Relaxed structures from a DFT study of In on C's site at the intrinsic stacking fault on (111) in C (Fd-3m)

They can include metastable forms, forms that only their symmetry keeps from distorting, and reference structures, such as a clean host or a free molecule. Many lattices were held, and may come from another functional. Learned potentials proposed many of the starting structures, and made any amorphous part.

A periodic cell with the fault and a point defect at one site (263 C and 1 In atoms, charge -1), relaxed in r2SCAN:
264
Lattice="7.5537 -4.3611 0 0 8.7223 0 0 0 22.6721" pbc="T T T"
C 6.294 -2.18 1.498
C 0.003 0.001 1.494
C 2.518 0 1.501
C 5.034 0.001 1.494
C 7.553 0.001 1.498
C 1.26 2.18 1.501
C 3.777 2.18 1.501
C 6.297 2.181 1.498
C 2.518 4.358 1.494
C 5.038 4.362 1.498
C 1.26 6.54 1.498
C 3.777 6.54 1.498
C 5.036 -2.907 2.012
C 1.26 -0.727 2.01
C 3.777 -0.727 2.01
C 6.289 -0.723 2.005
C 0 1.454 2.01
C 2.518 1.454 2.017
C 5.036 1.454 2.01
C 1.259 3.634 2.01
C 3.777 3.634 2.01
C 6.301 3.638 2.005
C 0.001 5.815 2.012
C 2.518 5.808 2.005
C 7.551 -2.904 3.547
C 3.776 -0.731 3.547
C 6.285 -0.721 3.536
C 5.039 1.457 3.547
C 1.255 3.635 3.547
C 3.781 3.635 3.547
C 6.305 3.64 3.537
C 2.518 5.803 3.537
C 1.261 7.991 3.547
C 5.036 -2.907 3.55
C 2.518 1.454 3.558
C 0 5.815 3.55
C 7.534 -1.442 4.04
C 5.056 2.919 4.04
C 2.518 7.245 4.04
C 6.298 -3.631 4.061
C 5.032 -1.453 4.061
C 1.257 0.726 4.068
C 3.779 0.726 4.068
C 6.292 0.73 4.061
C 2.518 2.91 4.068
C 1.258 5.084 4.061
C 3.779 5.084 4.061
C 0.005 7.269 4.061
C 6.296 -3.628 5.605
C 5.03 -1.456 5.605
C 7.524 -1.437 5.558
C 1.251 0.722 5.608
C 3.786 0.722 5.608
C 6.294 0.733 5.605
C 2.518 2.917 5.608
C 5.066 2.924 5.558
C 1.254 5.084 5.605
C 3.782 5.084 5.605
C 2.518 7.234 5.558
C 0.006 7.266 5.605
C 6.281 -2.175 6.116
C 2.518 -0.07 6.084
C -0.001 0 6.124
C 5.037 -0.001 6.125
C 7.542 0.009 6.116
C 1.199 2.215 6.084
C 3.838 2.215 6.084
C 6.309 2.186 6.116
C 2.518 4.362 6.124
C 5.048 4.37 6.115
C 1.257 6.526 6.116
C 3.779 6.526 6.116
C 2.518 -0.332 7.553
C 0.973 2.346 7.553
C 4.064 2.346 7.553
C 6.243 -2.174 7.681
C 0.003 0.002 7.671
C 5.033 0.002 7.671
C 7.522 0.042 7.681
C 6.347 2.187 7.681
C 2.518 4.358 7.671
C 5.068 4.403 7.68
C 1.239 6.493 7.681
C 3.797 6.493 7.681
C 5.036 -2.908 8.189
C 7.486 -2.877 8.174
C 3.785 -0.801 8.174
C 6.278 -0.718 8.193
In 2.518 1.453 8.181
C 5.104 1.484 8.174
C 6.311 3.644 8.193
C 1.199 3.678 8.174
C 3.837 3.678 8.173
C 0 5.815 8.189
C 2.518 5.795 8.193
C 1.251 7.921 8.174
C 5.036 -2.908 9.744
C 6.286 -0.722 9.745
C 6.304 3.639 9.745
C 0 5.815 9.744
C 2.518 5.804 9.745
C 7.55 -2.898 9.751
C 3.771 -0.735 9.751
C 5.04 1.463 9.751
C 1.249 3.633 9.751
C 3.787 3.633 9.751
C 1.265 7.987 9.751
C 2.518 1.453 10.069
C 6.297 -3.63 10.266
C 5.031 -1.455 10.266
C 7.547 -1.45 10.269
C 1.25 0.721 10.343
C 3.786 0.721 10.343
C 6.293 0.731 10.266
C 2.518 2.917 10.343
C 5.042 2.911 10.269
C 1.256 5.084 10.266
C 3.78 5.084 10.266
C 0.005 7.267 10.266
C 2.518 7.261 10.269
C 2.518 -1.453 11.841
C 5.038 -1.457 11.838
C 6.299 0.726 11.838
C 0.001 2.906 11.841
C 5.035 2.906 11.841
C 7.552 2.904 11.838
C 1.258 5.091 11.838
C 3.779 5.091 11.838
C 6.291 5.087 11.838
C 1.23 0.709 11.887
C 3.806 0.71 11.887
C 2.518 2.941 11.887
C 5.036 -2.908 12.358
C 7.543 -2.91 12.378
C 3.784 -0.735 12.378
C 6.297 -0.728 12.359
C 2.518 1.453 12.395
C 5.046 1.452 12.378
C 1.255 3.644 12.378
C 3.781 3.644 12.378
C 6.293 3.633 12.359
C 0 5.814 12.358
C 2.518 5.817 12.358
C 1.252 7.987 12.378
C 5.036 -2.908 13.923
C 7.548 -2.905 13.933
C 3.778 -0.734 13.933
C 6.293 -0.726 13.924
C 2.518 1.453 13.938
C 5.042 1.456 13.933
C 1.254 3.638 13.933
C 3.782 3.638 13.933
C 6.296 3.635 13.924
C 0 5.814 13.923
C 2.518 5.813 13.923
C 1.258 7.988 13.933
C 5.037 -1.456 14.444
C 7.551 -1.452 14.447
C 1.257 0.725 14.449
C 3.779 0.725 14.449
C 6.297 0.727 14.444
C 2.518 2.91 14.449
C 5.039 2.909 14.446
C 1.258 5.089 14.444
C 3.778 5.089 14.444
C 6.293 5.088 14.444
C 0 7.266 14.444
C 2.518 7.264 14.446
C 5.037 -1.455 15.979
C 7.552 -1.453 15.981
C 1.258 0.726 15.981
C 3.778 0.726 15.981
C 6.296 0.726 15.979
C 2.518 2.909 15.981
C 5.037 2.908 15.98
C 7.553 2.906 15.979
C 1.259 5.089 15.979
C 3.777 5.089 15.979
C 6.293 5.087 15.979
C 2.518 7.267 15.98
C 3.777 -2.181 16.492
C 6.295 -2.181 16.492
C 2.518 -0.001 16.492
C 5.037 -0.001 16.492
C 1.258 2.18 16.492
C 3.777 2.181 16.492
C 6.295 2.18 16.492
C 0 4.361 16.492
C 2.518 4.362 16.492
C 5.036 4.361 16.492
C 7.553 4.36 16.492
C 1.259 6.541 16.492
C 3.777 -2.181 18.028
C 6.295 -2.181 18.028
C 2.518 -0.001 18.027
C 5.037 -0.001 18.028
C 1.259 2.18 18.027
C 3.777 2.18 18.027
C 6.295 2.18 18.028
C 0.001 4.361 18.028
C 2.518 4.362 18.028
C 5.036 4.361 18.028
C 1.259 6.541 18.028
C 0 8.722 18.028
C 5.036 -2.908 18.54
C 1.259 -0.727 18.54
C 3.777 -0.727 18.54
C 6.295 -0.727 18.54
C 0 1.453 18.54
C 2.518 1.453 18.539
C 5.036 1.453 18.54
C 1.259 3.634 18.54
C 3.777 3.634 18.54
C 6.295 3.634 18.54
C 0 5.815 18.54
C 2.518 5.815 18.54
C 5.036 -2.908 20.075
C 1.26 -0.727 20.075
C 3.777 -0.727 20.075
C 6.295 -0.727 20.075
C 0.001 1.453 20.075
C 2.518 1.453 20.074
C 5.036 1.453 20.075
C 1.259 3.634 20.075
C 3.777 3.634 20.075
C 6.295 3.634 20.075
C 0 5.815 20.075
C 2.518 5.815 20.075
C 6.295 -3.634 20.587
C 2.519 -1.454 20.587
C 5.036 -1.454 20.587
C 1.26 0.727 20.586
C 3.777 0.727 20.587
C 6.295 0.727 20.587
C 0.001 2.907 20.587
C 2.518 2.907 20.587
C 5.036 2.907 20.587
C 1.259 5.088 20.587
C 3.777 5.088 20.587
C 0.001 7.268 20.587
C 6.296 -3.634 22.122
C 2.518 -1.454 22.123
C 5.036 -1.454 22.122
C 1.26 0.727 22.122
C 3.777 0.727 22.122
C 6.295 0.727 22.122
C 0.001 2.907 22.123
C 2.518 2.907 22.122
C 5.036 2.907 22.123
C 1.259 5.087 22.122
C 3.777 5.087 22.122
C 0.001 7.269 22.122
C 3.778 -2.181 22.634
C 6.295 -2.181 22.634
C 0.002 0.001 22.633
C 2.518 0 22.636
C 5.035 0.001 22.633
C 1.26 2.18 22.636
C 3.777 2.18 22.636
C 6.296 2.181 22.635
C 0 4.361 22.634
C 2.518 4.359 22.633
C 5.037 4.361 22.635
C 1.259 6.541 22.634

A periodic cell with the fault and a point defect at one site (263 C and 1 In atoms, charge -1), relaxed in r2SCAN:
264
Lattice="7.5537 -4.3611 0 0 8.7223 0 0 0 22.6721" pbc="T T T"
C 2.518 -0.326 1.387
C 0.977 2.343 1.387
C 4.059 2.343 1.387
C 6.243 -2.174 1.512
C 0.003 0.001 1.502
C 5.034 0.001 1.501
C 7.522 0.041 1.512
C 6.347 2.187 1.512
C 2.518 4.358 1.501
C 5.068 4.402 1.512
C 1.239 6.493 1.512
C 3.797 6.493 1.512
C 5.036 -2.908 2.021
C 7.486 -2.878 2.005
C 3.785 -0.801 2.005
C 6.279 -0.718 2.023
In 2.518 1.454 2.039
C 5.104 1.483 2.005
C 6.311 3.643 2.024
C 1.2 3.678 2.005
C 3.837 3.678 2.005
C 0 5.815 2.021
C 2.518 5.795 2.024
C 1.251 7.921 2.005
C 5.036 -2.908 3.579
C 7.549 -2.9 3.583
C 3.772 -0.736 3.583
C 6.287 -0.723 3.576
C 5.041 1.461 3.583
C 1.25 3.634 3.583
C 3.787 3.634 3.583
C 6.303 3.639 3.576
C 0 5.814 3.579
C 2.518 5.805 3.576
C 1.264 7.987 3.583
C 2.518 1.453 3.936
C 6.297 -3.632 4.096
C 5.033 -1.454 4.096
C 7.548 -1.451 4.096
C 6.293 0.729 4.096
C 5.042 2.91 4.095
C 1.258 5.085 4.096
C 3.779 5.085 4.096
C 0.003 7.268 4.096
C 2.518 7.261 4.095
C 1.245 0.718 4.175
C 3.792 0.718 4.175
C 2.518 2.924 4.175
C 5.039 -1.456 5.646
C 7.551 -1.452 5.645
C 6.298 0.725 5.647
C 5.04 2.909 5.645
C 7.552 2.906 5.646
C 1.259 5.09 5.647
C 3.777 5.09 5.646
C 6.293 5.086 5.647
C 2.518 7.264 5.645
C 1.226 0.707 5.69
C 3.811 0.707 5.69
C 2.518 2.946 5.69
C 3.779 -2.181 6.158
C 6.295 -2.182 6.158
C 2.518 -0.009 6.174
C 5.052 -0.009 6.186
C 1.252 2.185 6.174
C 3.785 2.185 6.174
C 6.296 2.179 6.158
C 0.001 4.362 6.158
C 2.518 4.379 6.186
C 5.035 4.362 6.158
C 7.539 4.352 6.186
C 1.258 6.542 6.158
C 3.778 -2.18 7.701
C 6.295 -2.182 7.701
C 2.518 -0.005 7.706
C 5.047 -0.006 7.713
C 1.256 2.183 7.706
C 3.781 2.183 7.706
C 6.295 2.179 7.701
C 0.001 4.361 7.701
C 2.518 4.373 7.713
C 5.035 4.361 7.701
C 7.544 4.355 7.713
C 1.259 6.542 7.701
C 5.036 -2.908 8.213
C 7.551 -2.909 8.218
C 3.78 -0.729 8.218
C 6.3 -0.73 8.221
C 2.518 1.454 8.214
C 5.039 1.452 8.218
C 1.259 3.637 8.218
C 3.778 3.637 8.218
C 6.291 3.631 8.221
C 0 5.815 8.213
C 2.518 5.82 8.221
C 1.257 7.993 8.218
C 5.036 -2.908 9.751
C 3.778 -0.728 9.752
C 6.298 -0.729 9.754
C -0.001 1.453 9.752
C 2.518 1.453 9.75
C 5.037 1.453 9.752
C 1.259 3.635 9.752
C 3.778 3.635 9.752
C 6.292 3.632 9.754
C 0 5.814 9.751
C 2.518 5.818 9.754
C 1.259 7.994 9.752
C 2.518 -1.453 10.271
C 5.037 -1.455 10.269
C 1.259 0.726 10.268
C 3.778 0.726 10.268
C 6.296 0.726 10.269
C 0.001 2.907 10.271
C 2.518 2.908 10.268
C 5.035 2.907 10.271
C 1.259 5.089 10.269
C 3.777 5.089 10.269
C 6.294 5.087 10.269
C -0.001 7.268 10.269
C 6.295 -3.635 11.827
C 2.518 -1.454 11.827
C 5.036 -1.454 11.827
C 1.259 0.726 11.826
C 3.777 0.727 11.826
C 6.295 0.726 11.827
C 0.001 2.907 11.827
C 2.518 2.907 11.826
C 5.036 2.907 11.827
C 1.259 5.088 11.827
C 3.777 5.088 11.827
C 0 7.268 11.827
C 5.036 -2.908 12.347
C 1.259 -0.727 12.347
C 3.777 -0.727 12.347
C 6.295 -0.727 12.347
C 0.001 1.453 12.347
C 2.518 1.453 12.346
C 5.036 1.453 12.347
C 1.259 3.634 12.347
C 3.777 3.634 12.347
C 6.295 3.634 12.347
C 0 5.814 12.347
C 2.518 5.815 12.347
C 5.036 -2.908 13.904
C 1.259 -0.727 13.905
C 3.777 -0.727 13.905
C 6.295 -0.727 13.905
C 0 1.453 13.905
C 2.518 1.453 13.904
C 5.036 1.453 13.905
C 1.259 3.634 13.905
C 3.777 3.634 13.905
C 6.295 3.634 13.905
C 0 5.814 13.904
C 2.518 5.815 13.905
C 6.295 -3.635 14.421
C 2.518 -1.454 14.422
C 5.036 -1.454 14.421
C 1.26 0.727 14.421
C 3.777 0.727 14.421
C 6.295 0.727 14.421
C 0 2.907 14.422
C 2.518 2.907 14.421
C 5.036 2.907 14.422
C 1.259 5.088 14.421
C 3.777 5.088 14.421
C 0 7.268 14.421
C 6.295 -3.634 15.955
C 2.518 -1.454 15.956
C 5.035 -1.454 15.955
C 1.26 0.727 15.955
C 3.776 0.727 15.955
C 6.295 0.727 15.955
C 0 2.907 15.956
C 2.518 2.906 15.955
C 5.036 2.907 15.956
C 1.259 5.087 15.955
C 3.777 5.087 15.955
C 0 7.268 15.955
C 3.777 -2.181 16.468
C 6.294 -2.181 16.468
C 0.002 0 16.466
C 2.518 0 16.469
C 5.034 0 16.466
C 1.259 2.18 16.469
C 3.777 2.18 16.469
C 6.295 2.18 16.468
C 0 4.361 16.468
C 2.518 4.359 16.466
C 5.036 4.361 16.468
C 1.259 6.541 16.468
C 6.294 -2.18 18.003
C 0.002 0.001 17.999
C 2.518 0 18.006
C 5.034 0.001 17.999
C 7.553 0 18.003
C 1.259 2.18 18.006
C 3.777 2.18 18.006
C 6.296 2.181 18.003
C 2.518 4.358 17.999
C 5.037 4.361 18.003
C 1.259 6.54 18.003
C 3.777 6.54 18.003
C 5.036 -2.908 18.516
C 1.259 -0.728 18.515
C 3.777 -0.728 18.515
C 6.289 -0.724 18.51
C 0 1.453 18.515
C 2.518 1.453 18.521
C 5.036 1.453 18.515
C 1.259 3.634 18.515
C 3.777 3.634 18.515
C 6.301 3.637 18.51
C 0 5.814 18.516
C 2.518 5.807 18.51
C 6.285 -0.722 20.041
C 6.304 3.639 20.041
C 2.518 5.803 20.041
C 5.036 -2.908 20.054
C 7.551 -2.905 20.051
C 3.776 -0.731 20.051
C 2.518 1.453 20.063
C 5.039 1.456 20.051
C 1.255 3.634 20.051
C 3.781 3.634 20.051
C 0 5.814 20.054
C 1.26 7.991 20.051
C 7.534 -1.443 20.545
C 5.055 2.918 20.545
C 2.518 7.245 20.545
C 6.297 -3.632 20.566
C 5.032 -1.454 20.565
C 1.257 0.725 20.572
C 3.779 0.725 20.572
C 6.292 0.729 20.565
C 2.518 2.909 20.572
C 1.258 5.084 20.565
C 3.778 5.084 20.565
C 0.004 7.269 20.565
C 6.296 -3.629 22.109
C 5.03 -1.457 22.109
C 7.525 -1.438 22.064
C 1.251 0.722 22.113
C 3.785 0.722 22.113
C 6.294 0.732 22.109
C 2.518 2.916 22.113
C 5.065 2.924 22.064
C 1.255 5.084 22.109
C 3.782 5.084 22.109
C 2.518 7.235 22.064
C 0.006 7.266 22.109
C 6.281 -2.176 22.62
C 2.518 -0.068 22.59
C 5.037 -0.001 22.628
C 7.542 0.009 22.62
C 1.2 2.214 22.59
C 3.836 2.214 22.59
C 6.309 2.186 22.62
C 2.518 4.362 22.628
C 5.048 4.37 22.62
C 7.553 4.36 22.628
C 1.257 6.526 22.62
C 3.779 6.526 22.62

A periodic cell with the fault and a point defect at one site (263 C and 1 In atoms, charge -1), relaxed in r2SCAN:
264
Lattice="7.5537 -4.3611 0 0 8.7223 0 0 0 22.6721" pbc="T T T"
C 3.769 -2.176 1.52
C 6.286 -2.181 1.527
C 2.523 0.008 1.527
C 5.036 0 1.522
C 1.269 2.18 1.527
C 3.786 2.185 1.52
C 6.3 2.172 1.527
C 0.001 4.351 1.52
C 2.518 4.361 1.523
C 5.031 4.369 1.527
C 1.255 6.533 1.527
C 0.001 0 1.881
C 5.03 -2.904 2.039
C 3.776 -0.724 2.04
C 6.294 -0.73 2.04
C 2.525 1.457 2.039
C 5.04 1.453 2.04
C 1.261 3.631 2.04
C 3.779 3.637 2.04
C 0.001 5.808 2.039
C 2.515 5.815 2.04
C 1.274 -0.735 2.119
C 0.001 1.47 2.119
C 6.281 3.626 2.119
C 5.033 -2.906 3.588
C 1.293 -0.746 3.635
C 3.78 -0.728 3.59
C 6.295 -0.724 3.59
C 0.001 1.493 3.635
C 2.522 1.456 3.588
C 5.034 1.452 3.59
C 1.26 3.637 3.591
C 3.775 3.633 3.59
C 6.261 3.615 3.635
C 0 5.811 3.588
C 2.521 5.813 3.59
C 6.287 -3.63 4.118
C 2.534 -1.463 4.13
C 5.037 -1.453 4.102
C 1.267 0.731 4.118
C 3.778 0.725 4.102
C 6.294 0.727 4.102
C 0 2.925 4.13
C 2.518 2.909 4.102
C 5.021 2.898 4.13
C 1.261 5.088 4.102
C 3.777 5.087 4.102
C 0 7.259 4.118
C 5.037 -1.454 5.645
C 3.777 0.726 5.645
C 6.294 0.727 5.645
C 2.517 2.908 5.645
C 1.26 5.089 5.645
C 3.777 5.087 5.645
C 6.291 -3.632 5.65
C 2.529 -1.46 5.658
C 1.263 0.729 5.651
C 0 2.92 5.658
C 5.026 2.901 5.658
C 0 7.264 5.651
C 3.782 -2.183 6.165
C 6.295 -2.177 6.162
C 0 0 6.158
C 2.521 -0.001 6.162
C 5.036 0 6.157
C 1.26 2.184 6.162
C 3.773 2.178 6.165
C 6.292 2.179 6.162
C 0 4.366 6.165
C 2.518 4.361 6.157
C 5.033 4.36 6.162
C 1.262 6.54 6.162
C 3.78 -2.182 7.699
C 6.295 -2.179 7.698
C 0 0 7.696
C 2.52 0 7.698
C 5.036 0 7.696
C 1.26 2.182 7.698
C 3.774 2.179 7.699
C 6.294 2.18 7.698
C 0 4.365 7.699
C 2.518 4.361 7.696
C 5.035 4.361 7.698
C 1.26 6.541 7.698
C 5.037 -2.908 8.212
C 1.26 -0.727 8.209
C 3.778 -0.727 8.21
C 6.295 -0.725 8.21
C 0 1.454 8.209
C 2.517 1.453 8.212
C 5.035 1.453 8.21
C 1.259 3.636 8.21
C 3.776 3.634 8.21
C 6.295 3.634 8.209
C 0 5.816 8.212
C 2.519 5.814 8.21
C 5.037 -2.907 9.746
C 1.259 -0.727 9.744
C 3.778 -0.727 9.745
C 6.295 -0.726 9.745
C 0 1.454 9.744
C 2.518 1.454 9.745
C 5.036 1.454 9.745
C 1.259 3.635 9.745
C 3.777 3.635 9.745
C 6.295 3.635 9.744
C 0 5.816 9.746
C 2.518 5.815 9.745
C 6.295 -3.634 10.261
C 2.518 -1.454 10.261
C 5.036 -1.453 10.262
C 1.259 0.727 10.261
C 3.777 0.727 10.262
C 6.295 0.727 10.262
C 0 2.908 10.261
C 2.518 2.908 10.262
C 5.036 2.908 10.261
C 1.259 5.088 10.262
C 3.777 5.088 10.262
C 0 7.269 10.261
C 6.295 -3.634 11.819
C 2.518 -1.453 11.819
C 5.036 -1.453 11.819
C 1.259 0.727 11.819
C 3.777 0.727 11.819
C 6.295 0.727 11.819
C 0 2.908 11.819
C 2.518 2.908 11.819
C 5.036 2.908 11.819
C 1.259 5.088 11.819
C 3.777 5.088 11.819
C 0 7.269 11.819
C 5.036 -2.907 12.34
C 1.259 -0.726 12.339
C 3.777 -0.726 12.339
C 6.295 -0.727 12.339
C 0 1.454 12.339
C 2.518 1.454 12.34
C 5.036 1.454 12.339
C 1.259 3.635 12.339
C 3.777 3.635 12.339
C 6.295 3.635 12.339
C 0 5.815 12.34
C 2.518 5.815 12.339
C 5.036 -2.907 13.898
C 1.259 -0.726 13.897
C 3.777 -0.726 13.896
C 6.295 -0.727 13.897
C 0.001 1.453 13.897
C 2.518 1.454 13.898
C 5.037 1.454 13.896
C 1.259 3.634 13.896
C 3.778 3.635 13.897
C 6.296 3.635 13.897
C 0 5.815 13.898
C 2.518 5.815 13.896
C 6.296 -3.634 14.415
C 2.517 -1.452 14.412
C 5.036 -1.453 14.413
C 1.259 0.727 14.415
C 3.778 0.727 14.413
C 6.295 0.727 14.413
C 0 2.906 14.412
C 2.519 2.908 14.413
C 5.038 2.909 14.412
C 1.259 5.088 14.413
C 3.777 5.088 14.413
C 0.001 7.269 14.415
C 2.516 -1.452 15.944
C 5.035 -1.453 15.948
C 3.779 0.728 15.947
C 6.296 0.726 15.947
C 0.001 2.905 15.944
C 2.52 2.908 15.947
C 5.039 2.909 15.944
C 1.259 5.087 15.947
C 3.776 5.089 15.947
C 6.296 -3.634 15.95
C 1.259 0.727 15.95
C 0.001 7.269 15.95
C 3.771 -2.177 16.455
C 6.295 -2.18 16.46
C 0.001 0 16.466
C 2.519 0 16.46
C 5.036 0 16.461
C 1.26 2.181 16.46
C 3.784 2.184 16.455
C 6.296 2.181 16.46
C 0.001 4.354 16.455
C 2.519 4.361 16.461
C 5.036 4.362 16.46
C 1.26 6.542 16.46
C 3.768 -2.175 17.986
C 6.292 -2.18 17.995
C 0.001 0 18.007
C 2.521 0.003 17.996
C 5.037 0 17.999
C 1.263 2.182 17.995
C 3.787 2.186 17.986
C 6.297 2.177 17.996
C 0.001 4.35 17.986
C 2.519 4.361 17.999
C 5.034 4.364 17.995
C 1.259 6.538 17.996
C 5.017 -2.896 18.49
C 1.261 -0.728 18.517
C 3.775 -0.724 18.51
C 6.294 -0.731 18.51
C 0.001 1.456 18.517
C 2.538 1.465 18.49
C 5.041 1.454 18.51
C 1.261 3.631 18.51
C 3.78 3.637 18.51
C 6.294 3.633 18.517
C 0.001 5.793 18.49
C 2.515 5.816 18.51
C 5.008 -2.891 20.008
C 2.547 1.47 20.008
C 0.001 5.782 20.008
C 1.268 -0.732 20.057
C 3.777 -0.721 20.053
C 6.291 -0.731 20.053
C 0.001 1.463 20.057
C 5.042 1.451 20.053
C 1.265 3.631 20.053
C 3.779 3.64 20.053
C 6.288 3.63 20.057
C 2.513 5.812 20.053
C 6.237 -3.601 20.534
C 1.318 0.761 20.534
C 0.001 7.201 20.534
C 2.52 -1.454 20.572
C 5.025 -1.444 20.564
C 3.792 0.732 20.564
C 6.294 0.712 20.564
C 0.001 2.908 20.571
C 2.531 2.917 20.564
C 5.036 2.907 20.572
C 1.262 5.073 20.564
C 3.764 5.093 20.564
C 6.013 -3.472 22.003
C 1.541 0.889 22.004
C 0.001 6.943 22.004
C 2.516 -1.453 22.117
C 5.005 -1.412 22.128
C 3.829 0.733 22.128
C 6.276 0.678 22.128
C 0.001 2.904 22.117
C 2.551 2.949 22.128
C 5.039 2.908 22.117
C 1.28 5.04 22.128
C 3.726 5.094 22.128
C 3.761 -2.171 22.64
C 6.236 -2.137 22.621
C 2.586 0.029 22.621
C 5.037 0 22.637
C 6.287 2.107 22.621
C 1.319 2.224 22.621
C 3.794 2.19 22.64
C 0.001 4.342 22.64
C 2.519 4.361 22.637
C 4.969 4.39 22.621
C 1.268 6.468 22.621
In 0.001 0 22.657
